Relaxed structures from a DFT study of WCl6 adsorbed on bare α-Al2O3(0001)

They can include metastable forms and reference structures, such as a clean host or a free molecule. Learned potentials proposed many of the starting structures, and made any amorphous part.

A slab (Al56Cl6O84W), relaxed in r2SCAN+rVV10 with the first 35 atoms held:
147
Lattice="12.5758 0 0 -6.2879 10.891 0 0 0 28" pbc="T T F"
Al 0.001 0 5
Al 8.085 1.556 5
Al 3.594 3.112 5
Al -0.897 4.668 5
Al 7.187 6.224 5
Al 2.696 7.78 5
Al -1.796 9.335 5
O 11.002 0.59 5.137
O 1.299 1.069 5.137
O 3.871 1.453 5.137
O 6.511 2.146 5.137
O 9.383 2.625 5.137
O -0.621 3.009 5.137
O 2.019 3.702 5.137
O 4.892 4.181 5.137
O 7.464 4.565 5.137
O -2.472 5.258 5.137
O 0.401 5.737 5.137
O 2.972 6.121 5.137
O 5.612 6.814 5.137
O -4.091 7.293 5.137
O -1.519 7.677 5.137
O 1.121 8.369 5.137
O 3.994 8.848 5.137
O 6.565 9.233 5.137
O -3.37 9.925 5.137
O -0.498 10.404 5.137
O 2.074 10.789 5.137
Al 5.391 1.038 6.002
Al 0.899 2.594 6.002
Al 8.984 4.149 6.002
Al 4.492 5.705 6.002
Al 0.001 7.261 6.002
Al -4.49 8.817 6.002
Al 3.594 10.373 6.002
Al 2.695 0.521 6.284
Al 10.782 2.075 6.284
Al 6.289 3.631 6.284
Al 1.797 5.186 6.284
Al -2.694 6.741 6.283
Al 5.391 8.298 6.284
Al 0.899 9.854 6.283
O 4.277 0.06 7.284
O 6.793 0.561 7.284
O 9.594 0.933 7.282
O -0.216 1.617 7.279
O 2.302 2.115 7.28
O 5.102 2.489 7.283
O 7.867 3.173 7.284
O 10.38 3.675 7.277
O 0.612 4.046 7.279
O 3.382 4.733 7.278
O 5.894 5.229 7.281
O 8.693 5.603 7.283
O -1.114 6.286 7.28
O 1.403 6.786 7.281
O 4.205 7.159 7.283
O 6.972 7.84 7.283
O -3.089 8.339 7.283
O -0.287 8.714 7.282
O 2.482 9.398 7.282
O 4.998 9.896 7.284
O -4.777 10.264 7.278
Al 0.007 0.004 8.172
Al 8.087 1.557 8.178
Al 3.59 3.117 8.176
Al -0.899 4.664 8.173
Al 7.184 6.222 8.178
Al 2.695 7.779 8.177
Al -1.795 9.333 8.177
Al 5.388 1.039 8.577
Al 0.898 2.596 8.607
Al 8.983 4.15 8.584
Al 4.491 5.704 8.583
Al 0.002 7.257 8.582
Al -4.49 8.815 8.576
Al 3.599 10.374 8.579
O 8.381 0.102 9.483
O 11.177 0.478 9.481
O 1.115 0.958 9.459
O 3.883 1.657 9.483
O 6.678 2.029 9.486
O 9.198 2.533 9.48
O -0.627 3.223 9.456
O 2.209 3.594 9.46
O 4.708 4.09 9.48
O 7.474 4.773 9.48
O -2.304 5.145 9.479
O 0.216 5.643 9.473
O 2.984 6.327 9.481
O 5.785 6.7 9.478
O 8.301 7.205 9.488
O -1.506 7.884 9.477
O 1.294 8.255 9.478
O 3.81 8.759 9.482
O 6.586 9.434 9.486
O -3.204 9.809 9.486
O -0.683 10.315 9.482
Al 2.683 0.535 10.469
Al 10.8 2.085 10.479
Al 6.282 3.633 10.478
Al 1.79 5.169 10.476
Al -2.688 6.734 10.477
Al 5.39 8.298 10.475
Al 0.902 9.85 10.477
Al 0.007 0.022 10.75
Al 8.095 1.561 10.76
Al 3.572 3.112 10.76
Al -0.885 4.654 10.752
Al 7.185 6.219 10.761
Al 2.693 7.771 10.758
Al -1.795 9.334 10.757
O 6.975 0.446 11.62
O 9.617 1.146 11.623
O -0.368 1.545 11.611
O 2.438 2.01 11.612
O 5.101 2.7 11.622
O 7.684 3.082 11.623
O -2.013 3.56 11.628
O 0.629 4.229 11.592
O 3.189 4.635 11.631
O 6.064 5.115 11.626
O 8.706 5.808 11.625
O -1.294 6.183 11.62
O 1.574 6.664 11.623
O 4.215 7.364 11.624
O 6.78 7.743 11.626
O -2.909 8.225 11.626
O -0.276 8.918 11.623
O 2.295 9.298 11.621
O 5.173 9.791 11.613
O -4.767 10.475 11.629
O -2.196 10.866 11.613
Al 5.399 1.043 11.698
Al -4.49 8.807 11.69
Al 3.591 10.373 11.712
Al 8.987 4.149 11.754
Al 4.488 5.704 11.754
Al 0 7.256 11.754
Al 0.896 2.611 12.069
Cl 2.932 0.431 14.326
Cl 0.832 2.894 14.386
Cl 6.069 10.708 14.385
W 1.243 0.874 15.735
Cl -0.496 1.615 17.04
Cl 2.627 2.206 16.991
Cl -4.679 9.949 17.019

A slab (Al56Cl6O84W), relaxed in r2SCAN+rVV10 with the first 35 atoms held:
147
Lattice="12.5758 0 0 -6.2879 10.891 0 0 0 28" pbc="T T F"
Al 0.001 0 5
Al 8.085 1.556 5
Al 3.594 3.112 5
Al -0.897 4.668 5
Al 7.187 6.224 5
Al 2.696 7.78 5
Al -1.796 9.335 5
O 11.002 0.59 5.137
O 1.299 1.069 5.137
O 3.871 1.453 5.137
O 6.511 2.146 5.137
O 9.383 2.625 5.137
O -0.621 3.009 5.137
O 2.019 3.702 5.137
O 4.892 4.181 5.137
O 7.464 4.565 5.137
O -2.472 5.258 5.137
O 0.401 5.737 5.137
O 2.972 6.121 5.137
O 5.612 6.814 5.137
O -4.091 7.293 5.137
O -1.519 7.677 5.137
O 1.121 8.369 5.137
O 3.994 8.848 5.137
O 6.565 9.233 5.137
O -3.37 9.925 5.137
O -0.498 10.404 5.137
O 2.074 10.789 5.137
Al 5.391 1.038 6.002
Al 0.899 2.594 6.002
Al 8.984 4.149 6.002
Al 4.492 5.705 6.002
Al 0.001 7.261 6.002
Al -4.49 8.817 6.002
Al 3.594 10.373 6.002
Al 2.69 0.52 6.28
Al 10.782 2.075 6.283
Al 6.292 3.635 6.284
Al 1.796 5.187 6.286
Al -2.696 6.741 6.286
Al 5.392 8.298 6.285
Al 0.901 9.85 6.283
O 4.285 0.06 7.277
O 6.794 0.567 7.285
O 9.596 0.933 7.276
O -0.212 1.62 7.273
O 2.316 2.119 7.287
O 5.099 2.492 7.281
O 7.857 3.161 7.297
O 10.377 3.672 7.28
O 0.614 4.049 7.283
O 3.379 4.739 7.278
O 5.894 5.229 7.282
O 8.692 5.593 7.279
O -1.112 6.289 7.289
O 1.399 6.79 7.286
O 4.203 7.159 7.285
O 6.971 7.838 7.281
O -3.09 8.332 7.276
O -0.292 8.727 7.298
O 2.478 9.397 7.281
O 4.993 9.895 7.273
O -4.775 10.266 7.269
Al 8.107 1.542 8.19
Al 3.593 3.139 8.183
Al -0.903 4.664 8.182
Al 7.19 6.222 8.183
Al 2.695 7.782 8.183
Al -1.82 9.325 8.181
Al -6.282 10.89 8.159
Al 5.388 1.04 8.499
Al 0.899 2.597 8.605
Al 8.977 4.151 8.591
Al 4.495 5.719 8.59
Al 0.001 7.261 8.594
Al -4.5 8.808 8.606
Al 3.604 10.366 8.584
O 1.125 0.961 9.437
O -3.184 9.81 9.446
O 8.387 0.105 9.473
O 11.177 0.481 9.462
O 3.928 1.635 9.507
O 6.617 1.997 9.539
O 9.182 2.525 9.482
O -0.624 3.228 9.455
O 2.215 3.587 9.473
O 4.704 4.103 9.477
O 7.47 4.768 9.488
O -2.306 5.146 9.488
O 0.219 5.642 9.494
O 2.983 6.327 9.489
O 5.79 6.708 9.487
O 8.303 7.182 9.467
O -1.509 7.898 9.489
O 1.293 8.261 9.49
O 3.812 8.755 9.484
O 6.561 9.446 9.452
O -0.679 10.383 9.532
Al 2.669 0.505 10.45
Al 10.799 2.076 10.462
Al 6.282 3.662 10.513
Al 1.793 5.168 10.498
Al -2.709 6.749 10.493
Al 5.413 8.309 10.483
Al 0.923 9.849 10.514
Al 0.014 0.001 10.726
Al 8.112 1.55 10.797
Al 3.584 3.128 10.781
Al -0.885 4.652 10.767
Al 7.198 6.254 10.769
Al 2.705 7.771 10.764
Al -1.826 9.316 10.783
Al 5.427 1.05 11.161
O 6.971 0.441 11.601
O 9.634 1.136 11.633
O -0.377 1.536 11.557
O 2.442 2.01 11.596
O 5.112 2.687 11.593
O 7.696 3.089 11.622
O -2.014 3.552 11.627
O 0.628 4.208 11.636
O 3.196 4.644 11.649
O 6.075 5.14 11.641
O 8.707 5.815 11.639
O -1.299 6.187 11.627
O 1.578 6.664 11.633
O 4.228 7.374 11.632
O 6.814 7.78 11.623
O -2.958 8.243 11.643
O -0.285 8.909 11.623
O 2.314 9.293 11.64
O 5.189 9.794 11.625
O -4.757 10.473 11.578
O -2.184 10.889 11.558
Al 8.992 4.157 11.76
Al 4.496 5.715 11.773
Al 0.002 7.254 11.762
Al 3.61 10.367 11.771
Al 0.888 2.566 12.043
Al -4.505 8.853 12.049
Cl 3.62 0.953 13.988
Cl 0.629 1.881 14.358
Cl -4.857 9.361 14.397
W 2.188 0.461 15.569
Cl -2.724 10.001 16.74
Cl 0.371 0.074 16.925
Cl 2.769 2.236 16.857

A slab (Al56Cl6O84W), relaxed in r2SCAN+rVV10 with the first 35 atoms held:
147
Lattice="12.5758 0 0 -6.2879 10.891 0 0 0 28" pbc="T T F"
Al 0.001 0 5
Al 8.085 1.556 5
Al 3.594 3.112 5
Al -0.897 4.668 5
Al 7.187 6.224 5
Al 2.696 7.78 5
Al -1.796 9.335 5
O 11.002 0.59 5.137
O 1.299 1.069 5.137
O 3.871 1.453 5.137
O 6.511 2.146 5.137
O 9.383 2.625 5.137
O -0.621 3.009 5.137
O 2.019 3.702 5.137
O 4.892 4.181 5.137
O 7.464 4.565 5.137
O -2.472 5.258 5.137
O 0.401 5.737 5.137
O 2.972 6.121 5.137
O 5.612 6.814 5.137
O -4.091 7.293 5.137
O -1.519 7.677 5.137
O 1.121 8.369 5.137
O 3.994 8.848 5.137
O 6.565 9.233 5.137
O -3.37 9.925 5.137
O -0.498 10.404 5.137
O 2.074 10.789 5.137
Al 5.391 1.038 6.002
Al 0.899 2.594 6.002
Al 8.984 4.149 6.002
Al 4.492 5.705 6.002
Al 0.001 7.261 6.002
Al -4.49 8.817 6.002
Al 3.594 10.373 6.002
Al 2.696 0.519 6.283
Al 10.779 2.073 6.284
Al 6.289 3.631 6.284
Al 1.799 5.188 6.284
Al -2.694 6.743 6.284
Al 5.389 8.3 6.285
Al 0.901 9.853 6.284
O 4.276 0.062 7.283
O 6.787 0.562 7.277
O 9.594 0.938 7.279
O -0.21 1.622 7.278
O 2.303 2.118 7.283
O 5.103 2.49 7.281
O 7.871 3.173 7.284
O 10.386 3.674 7.285
O 0.613 4.047 7.283
O 3.379 4.727 7.282
O 5.897 5.227 7.284
O 8.696 5.601 7.284
O -1.114 6.285 7.284
O 1.402 6.784 7.282
O 4.206 7.151 7.277
O 6.972 7.842 7.281
O -3.09 8.34 7.281
O -0.289 8.713 7.283
O 2.478 9.398 7.278
O 4.996 9.896 7.278
O -4.779 10.272 7.282
Al 12.571 0.003 8.174
Al 8.083 1.549 8.173
Al 3.596 3.112 8.178
Al -0.894 4.668 8.178
Al 7.187 6.227 8.178
Al 2.701 7.782 8.174
Al -1.798 9.336 8.178
Al 5.392 1.036 8.579
Al 0.901 2.594 8.577
Al 8.984 4.147 8.575
Al 4.492 5.707 8.583
Al 0.004 7.264 8.583
Al -4.494 8.82 8.583
Al 3.594 10.37 8.607
O 8.361 0.116 9.458
O 11.189 0.489 9.456
O 1.116 0.985 9.486
O 3.888 1.659 9.482
O 6.679 2.031 9.481
O 9.202 2.536 9.487
O -0.604 3.215 9.484
O 2.19 3.587 9.486
O 4.708 4.087 9.479
O 7.483 4.767 9.487
O -2.305 5.14 9.488
O 0.215 5.645 9.479
O 2.986 6.324 9.48
O 5.786 6.699 9.481
O 8.299 7.202 9.478
O -1.507 7.884 9.48
O 1.294 8.257 9.476
O 3.81 8.735 9.453
O 6.575 9.442 9.475
O -3.199 9.812 9.478
O -0.681 10.316 9.485
Al 2.691 0.515 10.477
Al 10.778 2.052 10.472
Al 6.289 3.627 10.474
Al 1.803 5.197 10.478
Al -2.695 6.749 10.479
Al 5.374 8.315 10.477
Al 0.92 9.855 10.477
Al 8.101 1.535 10.754
Al 3.599 3.114 10.761
Al -0.892 4.67 10.758
Al 7.18 6.235 10.76
Al 2.704 7.801 10.755
Al -1.791 9.335 10.759
Al 6.267 10.884 10.756
O 6.968 0.448 11.627
O 9.613 1.111 11.62
O -0.399 1.526 11.624
O 2.485 2.001 11.624
O 5.119 2.697 11.626
O 7.69 3.069 11.615
O -2.018 3.555 11.616
O 0.624 4.256 11.626
O 3.197 4.638 11.625
O 6.069 5.115 11.623
O 8.704 5.819 11.622
O -1.295 6.194 11.623
O 1.583 6.681 11.62
O 4.215 7.369 11.629
O 6.78 7.757 11.624
O -2.917 8.231 11.624
O -0.27 8.923 11.624
O 2.318 9.328 11.597
O 5.135 9.794 11.598
O -4.779 10.479 11.621
O -2.202 10.854 11.623
Al 5.386 1.034 11.71
Al 0.909 2.593 11.696
Al 8.98 4.157 11.677
Al 4.493 5.71 11.751
Al 0.006 7.264 11.754
Al -4.494 8.822 11.757
Al 3.593 10.367 12.067
Cl 7.79 1.747 14.43
Cl 10.947 2.353 14.36
Cl 3.619 10.154 14.407
W 9.551 1.291 15.758
Cl 11.34 0.559 16.994
Cl 9.227 3.098 17.065
Cl 1.932 10.849 17.072

A slab (Al56Cl6O84W), relaxed in r2SCAN+rVV10 with the first 35 atoms held:
147
Lattice="12.5758 0 0 -6.2879 10.891 0 0 0 28" pbc="T T F"
Al 0.001 0 5
Al 8.085 1.556 5
Al 3.594 3.112 5
Al -0.897 4.668 5
Al 7.187 6.224 5
Al 2.696 7.78 5
Al -1.796 9.335 5
O 11.002 0.59 5.137
O 1.299 1.069 5.137
O 3.871 1.453 5.137
O 6.511 2.146 5.137
O 9.383 2.625 5.137
O -0.621 3.009 5.137
O 2.019 3.702 5.137
O 4.892 4.181 5.137
O 7.464 4.565 5.137
O -2.472 5.258 5.137
O 0.401 5.737 5.137
O 2.972 6.121 5.137
O 5.612 6.814 5.137
O -4.091 7.293 5.137
O -1.519 7.677 5.137
O 1.121 8.369 5.137
O 3.994 8.848 5.137
O 6.565 9.233 5.137
O -3.37 9.925 5.137
O -0.498 10.404 5.137
O 2.074 10.789 5.137
Al 5.391 1.038 6.002
Al 0.899 2.594 6.002
Al 8.984 4.149 6.002
Al 4.492 5.705 6.002
Al 0.001 7.261 6.002
Al -4.49 8.817 6.002
Al 3.594 10.373 6.002
Al 2.695 0.521 6.285
Al 10.782 2.069 6.28
Al 6.284 3.631 6.284
Al 1.8 5.186 6.286
Al -2.692 6.746 6.283
Al 5.389 8.3 6.284
Al 0.899 9.853 6.286
O 4.276 0.06 7.286
O 6.784 0.557 7.278
O 9.584 0.946 7.287
O -0.214 1.623 7.269
O 2.304 2.118 7.28
O 5.102 2.49 7.282
O 7.87 3.17 7.282
O 10.383 3.68 7.277
O 0.619 4.049 7.276
O 3.388 4.731 7.279
O 5.912 5.224 7.297
O 8.69 5.6 7.285
O -1.122 6.275 7.298
O 1.399 6.783 7.29
O 4.209 7.151 7.28
O 6.972 7.844 7.276
O -3.087 8.338 7.281
O -0.29 8.708 7.287
O 2.476 9.398 7.283
O 4.992 9.898 7.273
O -4.776 10.267 7.273
Al 0 0.005 8.159
Al 8.063 1.542 8.183
Al 3.594 3.115 8.183
Al -0.876 4.652 8.181
Al 7.189 6.25 8.19
Al 2.702 7.777 8.182
Al -1.797 9.334 8.183
Al 8.983 4.146 8.499
Al 5.378 1.034 8.59
Al 0.911 2.59 8.606
Al 4.494 5.699 8.591
Al 0.001 7.262 8.594
Al -4.49 8.828 8.585
Al 3.591 10.371 8.605
O 11.183 0.494 9.438
O -0.614 3.229 9.446
O 8.364 0.125 9.474
O 1.117 0.959 9.452
O 3.874 1.66 9.487
O 6.672 2.023 9.477
O 9.197 2.584 9.507
O 2.206 3.6 9.467
O 4.713 4.085 9.488
O 7.539 4.732 9.538
O -2.362 5.112 9.531
O 0.205 5.636 9.489
O 2.986 6.321 9.488
O 5.8 6.689 9.482
O 8.294 7.211 9.473
O -1.511 7.88 9.49
O 1.294 8.26 9.495
O 3.806 8.737 9.456
O 6.573 9.439 9.461
O -3.198 9.815 9.484
O -0.681 10.31 9.489
Al 10.806 2.059 10.45
Al 2.675 0.533 10.483
Al 6.266 3.61 10.513
Al 1.799 5.17 10.493
Al -2.702 6.766 10.514
Al 5.381 8.314 10.462
Al 0.918 9.86 10.498
Al -0.006 0.011 10.726
Al 8.077 1.541 10.781
Al 3.562 3.106 10.769
Al -0.865 4.652 10.783
Al 7.179 6.25 10.797
Al 2.703 7.798 10.767
Al -1.793 9.348 10.764
Al 8.956 4.174 11.165
O 6.958 0.446 11.649
O 9.616 1.11 11.597
O -0.402 1.534 11.578
O 2.432 2.011 11.623
O 5.088 2.691 11.641
O 7.694 3.083 11.593
O -2.048 3.555 11.559
O 0.631 4.208 11.643
O 3.188 4.633 11.64
O 6.055 5.12 11.623
O 8.71 5.817 11.601
O -1.284 6.19 11.623
O 1.581 6.673 11.628
O 4.221 7.371 11.627
O 6.777 7.775 11.633
O -2.915 8.248 11.64
O -0.271 8.926 11.634
O 2.332 9.331 11.637
O 5.148 9.796 11.556
O -4.787 10.487 11.625
O -2.21 10.865 11.632
Al 5.38 1.036 11.771
Al 4.482 5.709 11.759
Al 0.007 7.266 11.762
Al -4.493 8.834 11.772
Al 0.875 2.563 12.05
Al 3.624 10.377 12.042
Cl 9.948 2.66 13.994
Cl 0.616 2.007 14.397
Cl 4.355 10.496 14.355
W 11.091 1.662 15.571
Cl -1.003 3.526 16.746
Cl 12.339 0.282 16.923
Cl 9.265 1.275 16.86

A slab (Al56Cl6O84W), relaxed in r2SCAN+rVV10 with the first 35 atoms held:
147
Lattice="12.5758 0 0 -6.2879 10.891 0 0 0 28" pbc="T T F"
Al 0.001 0 5
Al 8.085 1.556 5
Al 3.594 3.112 5
Al -0.897 4.668 5
Al 7.187 6.224 5
Al 2.696 7.78 5
Al -1.796 9.335 5
O 11.002 0.59 5.137
O 1.299 1.069 5.137
O 3.871 1.453 5.137
O 6.511 2.146 5.137
O 9.383 2.625 5.137
O -0.621 3.009 5.137
O 2.019 3.702 5.137
O 4.892 4.181 5.137
O 7.464 4.565 5.137
O -2.472 5.258 5.137
O 0.401 5.737 5.137
O 2.972 6.121 5.137
O 5.612 6.814 5.137
O -4.091 7.293 5.137
O -1.519 7.677 5.137
O 1.121 8.369 5.137
O 3.994 8.848 5.137
O 6.565 9.233 5.137
O -3.37 9.925 5.137
O -0.498 10.404 5.137
O 2.074 10.789 5.137
Al 5.391 1.038 6.002
Al 0.899 2.594 6.002
Al 8.984 4.149 6.002
Al 4.492 5.705 6.002
Al 0.001 7.261 6.002
Al -4.49 8.817 6.002
Al 3.594 10.373 6.002
Al 2.696 0.515 6.279
Al 10.779 2.075 6.284
Al 6.291 3.633 6.283
Al 1.794 5.184 6.284
Al -2.695 6.742 6.284
Al 5.395 8.299 6.278
Al 0.894 9.855 6.286
O 4.282 0.064 7.281
O 6.788 0.56 7.282
O 9.589 0.933 7.281
O -0.214 1.63 7.27
O 2.305 2.122 7.28
O 5.102 2.483 7.272
O 7.865 3.168 7.284
O 10.385 3.671 7.288
O 0.608 4.05 7.288
O 3.371 4.742 7.291
O 5.89 5.226 7.282
O 8.701 5.595 7.272
O -1.11 6.282 7.292
O 1.402 6.775 7.29
O 4.199 7.15 7.279
O 6.972 7.84 7.266
O -3.083 8.338 7.279
O -0.29 8.708 7.287
O 2.48 9.396 7.287
O 4.984 9.893 7.28
O -4.768 10.279 7.256
Al 0.011 0.018 8.149
Al 3.6 3.114 8.14
Al 2.697 7.772 8.124
Al 8.083 1.55 8.175
Al -0.898 4.666 8.196
Al 7.198 6.229 8.166
Al -1.795 9.338 8.195
Al 5.378 1.018 8.58
Al 0.891 2.601 8.593
Al 8.992 4.151 8.583
Al 4.484 5.691 8.628
Al -0.033 7.25 8.599
Al -4.454 8.812 8.591
Al 3.59 10.386 8.611
O 11.185 0.488 9.449
O 4.7 4.039 9.442
O 7.464 4.776 9.447
O 6.593 9.483 9.368
O 8.344 0.102 9.467
O 1.108 0.986 9.466
O 3.887 1.645 9.505
O 6.646 2.024 9.497
O 9.181 2.524 9.478
O -0.614 3.22 9.494
O 2.187 3.609 9.471
O -2.307 5.148 9.493
O 0.227 5.657 9.522
O 5.761 6.712 9.456
O 8.273 7.179 9.45
O -1.534 7.88 9.499
O 1.268 8.276 9.455
O 3.814 8.685 9.479
O -3.178 9.821 9.451
O -0.687 10.312 9.493
O 3.006 6.351 9.564
Al 5.512 8.375 10.247
Al 6.314 3.657 10.36
Al 2.649 0.461 10.489
Al 10.762 2.05 10.487
Al -2.761 6.763 10.511
Al 0.873 9.875 10.493
Al 1.853 5.183 10.575
Al 2.57 7.824 10.642
Al 3.512 3.08 10.667
Al 6.264 10.876 10.744
Al 8.096 1.53 10.768
Al -0.908 4.674 10.774
Al 7.102 6.229 10.782
Al -1.862 9.306 10.798
O 6.688 7.772 11.531
O 5.098 9.696 11.487
O 6.941 0.454 11.639
O 9.604 1.083 11.602
O -0.421 1.496 11.637
O 2.438 1.98 11.602
O 7.655 3.069 11.597
O -2.043 3.553 11.626
O 6.014 5.073 11.581
O 8.644 5.799 11.627
O -3.042 8.242 11.628
O -0.29 8.901 11.623
O 2.353 9.282 11.619
O -4.807 10.406 11.56
O -2.215 10.861 11.636
Al 5.361 1.048 11.739
O 5.043 2.747 11.718
O 0.621 4.246 11.654
O 3.251 4.576 11.661
O -1.32 6.198 11.652
O 1.618 6.705 11.664
Al 0.87 2.574 11.81
Al 8.954 4.144 11.776
Al -0.002 7.244 11.81
Al 3.628 10.355 12.093
Al -4.614 8.794 12.169
Al 4.748 4.413 12.526
Cl 4.403 7.44 13.659
Cl -5.06 8.888 14.347
Cl 4.096 10.57 14.327
Cl 4.825 4.181 14.621
W 4.945 8.541 15.574
O 3.49 8.379 16.383
Cl 6.025 6.812 16.487
Cl 5.886 10.149 16.869
